Relaxed surfaces of Zn2Ni11O13 (Immm)

Miller indices refer to the conventional cell with roughly a = 3.0 Å, b = 4.2 Å, c = 39.0 Å. A slab's termination, or an adsorbate's site, needn't be the most stable one. Unless it was free, the lattice is the bulk crystal's, which may come from another functional.

A (011) slab (66 Ni, 78 O and 12 Zn atoms), relaxed in r2SCAN+U with the first 58 atoms held:
156
Lattice="5.9331 0 0 1.4822 19.4157 0 0 0 26.4865" pbc="T T F"
O 2.97 11.104 10.995
O 5.936 11.104 10.995
Zn 1.487 12.611 11.159
Zn 4.453 12.611 11.159
O 2.97 14.118 11.322
O 5.936 14.118 11.322
Ni 1.487 15.577 11.481
Ni 4.453 15.577 11.481
O 2.97 17.045 11.64
O 5.936 17.045 11.64
Ni 1.487 18.51 11.8
Ni 4.453 18.51 11.8
O 1.488 0.56 11.959
O 4.454 0.56 11.959
Ni 2.971 2.027 12.118
Ni 5.937 2.027 12.118
O 1.488 3.487 12.277
O 4.454 3.487 12.277
Zn 2.971 4.993 12.44
Zn 5.937 4.993 12.44
O 1.488 6.501 12.604
O 4.454 6.501 12.604
Ni 2.971 7.96 12.763
Ni 5.937 7.96 12.763
O 1.488 9.433 12.923
O 4.454 9.433 12.923
Ni 2.971 10.899 13.082
Ni 5.937 10.899 13.082
O 1.488 12.387 13.243
O 4.454 12.387 13.243
Ni 2.971 13.874 13.405
Ni 5.937 13.874 13.405
O 1.488 15.343 13.565
O 4.454 15.343 13.565
Ni 2.971 16.814 13.724
Ni 5.937 16.814 13.724
O 1.488 18.284 13.884
O 4.454 18.284 13.884
Ni 1.489 0.337 14.044
Ni 4.455 0.337 14.044
O 2.972 1.809 14.203
O 5.939 1.809 14.203
Ni 1.489 3.278 14.363
Ni 4.455 3.278 14.363
O 2.972 4.765 14.525
O 5.939 4.765 14.525
Ni 1.489 6.252 14.686
Ni 4.455 6.252 14.686
O 2.972 7.719 14.845
O 5.939 7.719 14.845
Ni 1.489 9.191 15.005
Ni 4.455 9.191 15.005
O 2.972 10.651 15.164
O 5.939 10.651 15.164
Zn 1.489 12.159 15.328
Zn 4.455 12.159 15.328
O 2.972 13.665 15.491
O 5.939 13.665 15.491
Zn 1.478 13.604 7.105
O 2.927 14.801 7.18
O 5.962 14.8 7.185
Ni 4.442 16.092 7.333
Ni 1.475 16.212 7.39
O 2.976 17.606 7.524
O 5.91 17.607 7.523
Ni 1.474 19.035 7.694
Ni 4.44 19.026 7.694
O 1.476 1.071 7.826
O 4.445 1.072 7.826
Ni 2.958 2.511 7.992
Ni 5.925 2.513 7.993
O 1.479 3.983 8.108
O 4.445 3.983 8.108
Zn 2.97 5.447 8.281
Zn 5.935 5.447 8.281
O 1.494 6.929 8.429
O 4.461 6.933 8.428
Ni 2.977 8.38 8.627
Ni 5.95 8.38 8.628
O 1.493 9.844 8.759
O 4.46 9.837 8.772
Ni 3.007 11.285 8.947
Ni 5.912 11.285 8.947
O 1.49 12.708 8.873
O 4.456 12.752 9.111
Ni 3.03 14.321 9.179
Ni 5.874 14.321 9.185
O 1.485 15.786 9.426
O 4.451 15.809 9.409
Ni 2.969 17.289 9.563
Ni 5.933 17.288 9.562
O 1.485 18.761 9.737
O 4.452 18.764 9.742
Ni 1.485 0.815 9.882
Ni 4.451 0.815 9.882
O 2.97 2.289 10.039
O 5.936 2.289 10.039
Ni 1.485 3.752 10.192
Ni 4.452 3.752 10.192
O 2.97 5.225 10.375
O 5.937 5.225 10.375
Ni 1.488 6.695 10.513
Ni 4.455 6.695 10.512
O 2.97 8.166 10.674
O 5.936 8.166 10.674
Ni 1.488 9.634 10.831
Ni 4.454 9.628 10.839
Ni 4.456 15.138 15.647
Ni 1.49 15.132 15.654
O 2.972 16.594 15.799
O 5.938 16.594 15.799
Ni 1.49 18.061 15.966
Ni 4.456 18.062 15.967
O 1.489 0.103 16.119
O 4.456 0.102 16.118
Ni 2.973 1.568 16.286
Ni 5.94 1.568 16.286
O 1.489 3.018 16.432
O 4.456 3.017 16.433
Zn 2.973 4.523 16.615
Zn 5.939 4.523 16.615
O 4.457 6.025 16.749
O 1.49 6.029 16.754
Ni 2.975 7.487 16.929
Ni 5.938 7.487 16.93
O 1.49 8.988 17.063
O 4.456 8.964 17.08
Ni 3.034 10.451 17.31
Ni 5.877 10.451 17.305
O 4.459 12.021 17.377
Ni 3.01 13.488 17.541
Ni 5.915 13.488 17.541
O 1.493 12.063 17.618
O 1.495 14.93 17.726
O 4.462 14.937 17.714
Ni 5.953 16.397 17.85
Ni 2.979 16.397 17.85
O 1.497 17.843 18.03
O 4.464 17.84 18.031
Ni 2.983 19.307 18.168
Ni 5.949 19.307 18.168
O 2.979 1.339 18.354
O 5.945 1.339 18.354
Ni 1.495 2.802 18.486
Ni 4.461 2.804 18.487
O 2.972 4.255 18.68
O 5.942 4.255 18.68
Ni 1.487 5.722 18.801
Ni 4.453 5.733 18.801
O 2.985 7.153 18.974
O 5.919 7.153 18.975
Ni 1.482 8.551 19.101
Ni 4.449 8.671 19.158
O 2.932 9.963 19.309
O 5.968 9.964 19.304
Zn 1.484 11.161 19.383

A (011) slab (66 Ni, 78 O and 12 Zn atoms), relaxed in r2SCAN+U:
156
Lattice="5.9331 0 0 1.4822 19.4157 0 0 0 26.4865" pbc="T T F"
Ni 2.949 0.481 7.083
O 1.531 1.701 7.182
O 4.38 1.694 7.188
Ni 5.92 2.982 7.325
Ni 2.957 3.126 7.377
O 1.458 4.525 7.486
O 4.463 4.524 7.488
Zn 5.933 5.962 7.648
Zn 2.967 5.976 7.653
O 1.493 7.447 7.801
O 4.459 7.446 7.801
Ni 2.978 8.898 7.995
Ni 5.945 8.896 7.994
O 1.491 10.36 8.132
O 4.458 10.36 8.132
Ni 2.974 11.808 8.32
Ni 5.941 11.808 8.32
O 1.487 13.286 8.445
O 4.453 13.284 8.447
Ni 2.969 14.741 8.647
Ni 5.929 14.74 8.647
O 1.481 16.197 8.786
O 4.449 16.206 8.766
Ni 5.955 17.645 8.948
O 4.437 19.083 8.872
Ni 2.932 17.645 8.956
O 1.476 19.094 9.113
Ni 1.428 1.237 9.172
Ni 4.504 1.242 9.172
O 2.965 2.729 9.411
O 5.933 2.737 9.389
Ni 1.48 4.217 9.55
Ni 4.453 4.218 9.552
O 2.968 5.694 9.748
O 5.935 5.697 9.754
Ni 1.486 7.173 9.877
Ni 4.454 7.173 9.877
O 2.969 8.64 10.038
O 5.935 8.64 10.038
Ni 1.486 10.105 10.198
Ni 4.453 10.105 10.198
O 2.969 11.561 10.368
O 5.935 11.561 10.368
Zn 1.486 13.061 10.519
Zn 4.453 13.06 10.521
O 2.969 14.569 10.704
O 5.938 14.568 10.705
Ni 4.452 16.018 10.849
Ni 1.485 16.02 10.859
O 2.988 17.494 11.005
O 5.915 17.495 11.004
Ni 1.482 18.953 11.146
Ni 4.448 18.961 11.143
O 1.493 0.994 11.277
O 4.439 0.995 11.279
Ni 2.967 2.478 11.451
Ni 5.934 2.477 11.457
O 1.48 3.932 11.636
O 4.454 3.932 11.636
Zn 2.968 5.449 11.798
Zn 5.935 5.452 11.801
O 1.487 6.966 11.971
O 4.451 6.966 11.971
Ni 2.969 8.417 12.124
Ni 5.936 8.417 12.124
O 1.486 9.888 12.284
O 4.453 9.888 12.283
Ni 2.97 11.352 12.449
Ni 5.937 11.352 12.449
O 1.487 12.843 12.608
O 4.453 12.842 12.61
Ni 2.971 14.327 12.782
Ni 5.936 14.327 12.782
O 1.487 15.809 12.942
O 4.453 15.804 12.941
Ni 2.971 17.268 13.103
Ni 5.934 17.269 13.102
O 1.485 18.736 13.243
O 4.452 18.736 13.243
Ni 1.488 0.789 13.384
Ni 4.451 0.789 13.384
O 5.935 2.249 13.544
O 2.968 2.253 13.545
Ni 1.486 3.73 13.705
Ni 4.451 3.73 13.705
O 2.969 5.215 13.877
O 5.935 5.215 13.878
Ni 1.485 6.706 14.038
Ni 4.452 6.706 14.037
O 2.969 8.169 14.203
O 5.936 8.169 14.203
Ni 1.486 9.64 14.363
Ni 4.453 9.64 14.363
O 2.971 11.091 14.516
O 5.935 11.091 14.516
Zn 1.487 12.606 14.686
Zn 4.454 12.608 14.689
O 2.968 14.125 14.85
O 5.942 14.125 14.85
Ni 1.488 15.58 15.029
Ni 4.455 15.579 15.035
O 2.983 17.062 15.208
O 5.929 17.063 15.21
Ni 1.489 18.52 15.34
Ni 4.456 18.512 15.343
O 1.507 0.563 15.482
O 4.433 0.563 15.481
Ni 2.97 2.039 15.638
Ni 5.937 2.037 15.628
O 1.484 3.489 15.782
O 4.453 3.489 15.782
Zn 2.969 4.997 15.966
Zn 5.935 4.996 15.967
O 1.487 6.496 16.118
O 4.453 6.496 16.118
Ni 2.969 7.952 16.289
Ni 5.936 7.952 16.289
O 1.487 9.417 16.449
O 4.453 9.418 16.449
Ni 2.969 10.885 16.61
Ni 5.936 10.885 16.61
O 1.487 12.36 16.733
O 4.454 12.364 16.738
Ni 2.969 13.84 16.934
Ni 5.942 13.84 16.936
O 1.488 15.32 17.098
O 4.456 15.328 17.076
Ni 2.917 16.816 17.315
Ni 5.993 16.82 17.314
O 1.495 18.379 17.374
Ni 1.467 0.412 17.539
Ni 4.49 0.412 17.531
O 4.467 18.39 17.615
O 2.973 1.852 17.72
O 5.941 1.86 17.7
Ni 1.493 3.317 17.839
Ni 4.453 3.317 17.84
O 2.969 4.773 18.039
O 5.935 4.771 18.041
Ni 1.481 6.249 18.166
Ni 4.448 6.249 18.166
O 2.964 7.697 18.354
O 5.931 7.697 18.354
Ni 1.477 9.161 18.492
Ni 4.443 9.16 18.492
O 2.964 10.611 18.685
O 5.929 10.61 18.685
Zn 1.489 12.095 18.838
Zn 4.455 12.081 18.834
O 2.959 13.534 18.999
O 5.964 13.532 19.001
Ni 4.465 14.932 19.109
Ni 1.502 15.076 19.162
O 3.042 16.363 19.298
O 5.891 16.356 19.304
Ni 4.472 17.577 19.404

A (011) slab (66 Ni, 78 O and 12 Zn atoms), relaxed in r2SCAN+U with the first 56 atoms held:
156
Lattice="5.9331 0 0 1.4822 19.4157 0 0 0 26.3227" pbc="T T F"
O 2.97 11.104 10.995
O 5.936 11.104 10.995
Zn 1.487 12.611 11.159
Zn 4.453 12.611 11.159
O 2.97 14.118 11.322
O 5.936 14.118 11.322
Ni 1.487 15.577 11.481
Ni 4.453 15.577 11.481
O 2.97 17.045 11.64
O 5.936 17.045 11.64
Ni 1.487 18.51 11.8
Ni 4.453 18.51 11.8
O 1.488 0.56 11.959
O 4.454 0.56 11.959
Ni 2.971 2.027 12.118
Ni 5.937 2.027 12.118
O 1.488 3.487 12.277
O 4.454 3.487 12.277
Zn 2.971 4.993 12.44
Zn 5.937 4.993 12.44
O 1.488 6.501 12.604
O 4.454 6.501 12.604
Ni 2.971 7.96 12.763
Ni 5.937 7.96 12.763
O 1.488 9.433 12.923
O 4.454 9.433 12.923
Ni 2.971 10.899 13.082
Ni 5.937 10.899 13.082
O 1.488 12.387 13.243
O 4.454 12.387 13.243
Ni 2.971 13.874 13.405
Ni 5.937 13.874 13.405
O 1.488 15.343 13.565
O 4.454 15.343 13.565
Ni 2.971 16.814 13.724
Ni 5.937 16.814 13.724
O 1.488 18.284 13.884
O 4.454 18.284 13.884
Ni 1.489 0.337 14.044
Ni 4.455 0.337 14.044
O 2.972 1.809 14.203
O 5.939 1.809 14.203
Ni 1.489 3.278 14.363
Ni 4.455 3.278 14.363
O 2.972 4.765 14.525
O 5.939 4.765 14.525
Ni 1.489 6.252 14.686
Ni 4.455 6.252 14.686
O 2.972 7.719 14.845
O 5.939 7.719 14.845
Ni 1.489 9.191 15.005
Ni 4.455 9.191 15.005
O 2.972 10.651 15.164
O 5.939 10.651 15.164
Zn 1.489 12.159 15.328
Zn 4.455 12.159 15.328
Zn 1.366 13.298 6.985
Zn 4.559 13.31 6.996
O 2.961 14.557 7.144
O 5.921 14.782 7.208
Ni 1.485 16.154 7.375
Ni 4.436 16.157 7.379
O 2.958 17.546 7.504
O 5.925 17.578 7.516
Ni 1.472 19.03 7.693
Ni 4.442 19.03 7.692
O 1.477 1.044 7.817
O 4.444 1.051 7.819
Ni 2.958 2.512 7.991
Ni 5.925 2.512 7.991
O 1.478 3.967 8.104
O 4.445 3.969 8.105
Zn 2.97 5.447 8.284
Zn 5.936 5.447 8.284
O 1.493 6.923 8.424
O 4.461 6.924 8.424
Ni 2.98 8.371 8.627
Ni 5.946 8.374 8.627
O 1.495 9.84 8.774
O 4.458 9.842 8.773
Ni 2.975 11.251 8.944
Ni 5.945 11.269 8.903
O 1.491 12.777 8.997
O 4.451 12.773 8.987
Ni 2.965 14.306 9.225
Ni 5.934 14.344 9.258
O 1.493 15.791 9.392
O 4.441 15.791 9.394
Ni 2.966 17.29 9.579
Ni 5.933 17.294 9.575
O 1.486 18.749 9.722
O 4.45 18.749 9.722
Ni 1.484 0.814 9.887
Ni 4.451 0.815 9.887
O 2.969 2.277 10.029
O 5.936 2.277 10.029
Ni 1.485 3.749 10.196
Ni 4.452 3.749 10.196
O 2.97 5.216 10.367
O 5.937 5.216 10.367
Ni 1.488 6.693 10.517
Ni 4.455 6.693 10.517
O 2.97 8.161 10.665
O 5.936 8.16 10.664
Ni 1.486 9.627 10.849
Ni 4.458 9.628 10.848
O 2.973 13.698 15.453
O 5.938 13.698 15.453
Ni 1.488 15.127 15.66
Ni 4.455 15.128 15.66
O 2.972 16.609 15.791
O 5.938 16.609 15.791
Ni 1.489 18.056 15.977
Ni 4.455 18.056 15.977
O 1.489 0.112 16.114
O 4.456 0.112 16.114
Ni 2.973 1.569 16.293
Ni 5.939 1.569 16.293
O 1.489 3.026 16.434
O 4.456 3.027 16.432
Zn 2.973 4.533 16.618
Zn 5.94 4.533 16.618
O 1.49 6.025 16.751
O 4.458 6.031 16.764
Ni 2.973 7.516 16.914
Ni 5.938 7.516 16.914
O 1.487 8.957 17.05
O 4.455 8.966 17.065
Ni 2.963 10.504 17.391
Ni 5.951 10.5 17.39
O 1.494 12.021 17.363
O 4.46 12.013 17.373
Ni 2.98 13.433 17.528
Ni 5.945 13.432 17.528
O 1.496 14.924 17.708
O 4.463 14.924 17.709
Ni 2.983 16.364 17.851
Ni 5.95 16.364 17.851
O 1.497 17.844 18.029
O 4.464 17.844 18.029
Ni 2.983 19.295 18.17
Ni 5.949 19.295 18.17
O 2.979 1.352 18.355
O 5.947 1.352 18.355
Ni 1.495 2.806 18.49
Ni 4.462 2.807 18.49
O 2.981 4.284 18.688
O 5.935 4.284 18.689
Ni 1.489 5.734 18.795
Ni 4.454 5.748 18.796
O 2.945 7.211 18.968
O 5.978 7.214 18.969
Ni 1.481 8.61 19.096
Ni 4.447 8.661 19.109
O 2.897 9.825 19.251
O 5.999 9.823 19.26
